Relaxed structures from a DFT study of C2H2 adsorbed on Si-terminated PtSi(011) (axes b < a < c)

They can include metastable forms and reference structures, such as a clean host or a free molecule. Learned potentials proposed many of the starting structures, and made any amorphous part.

A slab (C2H2Pt48Si48), relaxed in rev-vdW-DF2 with the first 48 atoms held:
100
Lattice="13.2958 0 0 -5.9615 11.8844 0 0 0 25" pbc="T T F"
Si 6.135 1.099 6
Si 12.101 1.52 6
Si 1.321 4.07 6
Si 7.286 4.491 6
Si -3.494 7.041 6
Si 2.472 7.462 6
Si 4.988 10.012 6
Si -2.342 10.433 6
Pt 3.877 0.831 6.859
Pt 8.06 2.352 6.859
Pt -0.938 3.802 6.859
Pt 3.245 5.323 6.859
Pt 7.544 6.773 6.859
Pt -1.569 8.294 6.859
Pt 2.729 9.744 6.859
Pt 6.912 11.265 6.859
Pt 10.164 0.376 7.21
Pt 1.167 1.826 7.21
Pt 5.35 3.347 7.21
Pt 9.648 4.797 7.21
Pt 0.535 6.318 7.21
Pt 4.834 7.768 7.21
Pt -4.279 9.289 7.21
Pt 0.019 10.739 7.21
Si 7.906 0.108 8.069
Si 10.422 2.658 8.069
Si 3.091 3.079 8.069
Si 5.607 5.629 8.069
Si -1.723 6.051 8.069
Si 0.793 8.601 8.069
Si 6.758 9.022 8.069
Si -4.021 11.572 8.069
Si 4.608 0.151 9.099
Si 7.124 2.701 9.099
Si -0.206 3.122 9.099
Si 2.31 5.672 9.099
Si 8.275 6.093 9.099
Si -2.505 8.643 9.099
Si 3.461 9.065 9.099
Si 5.977 11.615 9.099
Pt 0.567 0.984 9.958
Pt 4.866 2.433 9.958
Pt 9.049 3.955 9.958
Pt 0.051 5.405 9.958
Pt 4.234 6.926 9.958
Pt 8.533 8.376 9.958
Pt -0.58 9.897 9.958
Pt 3.719 11.347 9.958
Pt 11.156 1.943 10.245
Pt -2.686 6.448 10.23
Pt 6.956 0.476 10.274
Pt 2.147 3.44 10.259
Pt 6.357 4.933 10.262
Pt 1.542 7.899 10.297
Pt 5.805 9.389 10.267
Pt -3.269 10.879 10.265
Si -1.95 4.273 10.979
Si 2.859 1.294 11.112
Si 4.127 4.611 11.132
Si 6.501 7.242 11.117
Si -0.686 7.588 11.133
Si 1.697 10.213 11.133
Si 7.799 10.544 11.126
Si 8.928 1.635 11.163
Si -0.423 1.161 12.268
Si 5.564 1.655 12.307
Si 8.004 4.189 12.294
Si 0.741 4.615 12.282
Si 3.184 7.163 12.311
Si 9.193 7.603 12.271
Si -1.557 10.142 12.29
Si 4.364 10.554 12.303
Pt 10.021 5.382 12.857
Pt 1.551 2.41 13.017
Pt -1.211 3.352 12.997
Pt 5.193 8.367 13.033
Pt -3.891 9.887 13.05
Pt 10.513 0.973 13.085
Pt 5.713 3.954 13.076
Pt 0.418 11.376 13.064
Pt 3.591 0.419 13.192
Pt 3.019 4.872 13.22
Pt 7.237 6.376 13.195
Pt 0.848 6.85 13.198
Pt -1.781 7.855 13.222
Pt 2.394 9.313 13.221
Pt 6.685 10.797 13.211
Pt 7.889 1.963 13.322
Si 9.907 3.252 14.131
Si -1.18 5.613 14.118
Si 1.306 0.159 14.159
Si 3.793 2.701 14.168
Si 4.955 6.133 14.172
Si 7.484 8.655 14.168
Si 0.126 9.105 14.189
Si 2.671 11.618 14.172
C 10.619 3.878 15.797
C -1.666 4.794 15.778
H -1.16 5.054 16.715
H 10.311 3.445 16.757

A slab (C2H2Pt48Si48), relaxed in rev-vdW-DF2 with the first 48 atoms held:
100
Lattice="13.2958 0 0 -5.9615 11.8844 0 0 0 25" pbc="T T F"
Si 6.135 1.099 6
Si 12.101 1.52 6
Si 1.321 4.07 6
Si 7.286 4.491 6
Si -3.494 7.041 6
Si 2.472 7.462 6
Si 4.988 10.012 6
Si -2.342 10.433 6
Pt 3.877 0.831 6.859
Pt 8.06 2.352 6.859
Pt -0.938 3.802 6.859
Pt 3.245 5.323 6.859
Pt 7.544 6.773 6.859
Pt -1.569 8.294 6.859
Pt 2.729 9.744 6.859
Pt 6.912 11.265 6.859
Pt 10.164 0.376 7.21
Pt 1.167 1.826 7.21
Pt 5.35 3.347 7.21
Pt 9.648 4.797 7.21
Pt 0.535 6.318 7.21
Pt 4.834 7.768 7.21
Pt -4.279 9.289 7.21
Pt 0.019 10.739 7.21
Si 7.906 0.108 8.069
Si 10.422 2.658 8.069
Si 3.091 3.079 8.069
Si 5.607 5.629 8.069
Si -1.723 6.051 8.069
Si 0.793 8.601 8.069
Si 6.758 9.022 8.069
Si -4.021 11.572 8.069
Si 4.608 0.151 9.099
Si 7.124 2.701 9.099
Si -0.206 3.122 9.099
Si 2.31 5.672 9.099
Si 8.275 6.093 9.099
Si -2.505 8.643 9.099
Si 3.461 9.065 9.099
Si 5.977 11.615 9.099
Pt 0.567 0.984 9.958
Pt 4.866 2.433 9.958
Pt 9.049 3.955 9.958
Pt 0.051 5.405 9.958
Pt 4.234 6.926 9.958
Pt 8.533 8.376 9.958
Pt -0.58 9.897 9.958
Pt 3.719 11.347 9.958
Pt 6.953 0.445 10.233
Pt 11.185 1.977 10.261
Pt 2.134 3.445 10.266
Pt 6.358 4.948 10.263
Pt -2.682 6.406 10.286
Pt 1.549 7.911 10.261
Pt 5.801 9.378 10.258
Pt -3.264 10.884 10.266
Si 2.834 1.303 11.124
Si 8.904 1.676 11.076
Si -1.955 4.274 11.132
Si 4.117 4.624 11.114
Si 6.512 7.244 11.132
Si -0.685 7.583 11.128
Si 1.72 10.19 11.143
Si 7.802 10.544 11.115
Si -0.403 1.232 12.264
Si 5.476 1.655 12.263
Si 8.022 4.22 12.277
Si 0.729 4.655 12.284
Si 3.237 7.21 12.308
Si 9.21 7.559 12.302
Si -1.594 10.117 12.291
Si 4.428 10.531 12.264
Pt 10.548 0.984 12.925
Pt 5.675 3.983 13.024
Pt -3.906 9.886 13.039
Pt 0.389 11.325 12.987
Pt 1.542 2.448 13.058
Pt 10.003 5.333 13.137
Pt 0.933 6.975 13.052
Pt 5.224 8.376 13.07
Pt 3.568 0.423 13.201
Pt 7.73 1.946 13.158
Pt -1.182 3.435 13.229
Pt 3.008 4.902 13.198
Pt 7.247 6.377 13.22
Pt -1.805 7.813 13.212
Pt 6.714 10.82 13.195
Pt 2.468 9.423 13.315
Si 9.862 3.025 14.086
Si 2.768 11.741 14.091
Si 1.302 0.182 14.177
Si 3.802 2.73 14.159
Si -0.955 5.714 14.188
Si 4.957 6.122 14.184
Si 7.506 8.667 14.182
Si 0.14 9.104 14.156
C 8.198 1.083 15.431
C 8.595 2.426 15.35
H 8.043 3.159 15.952
H 7.381 0.83 16.119
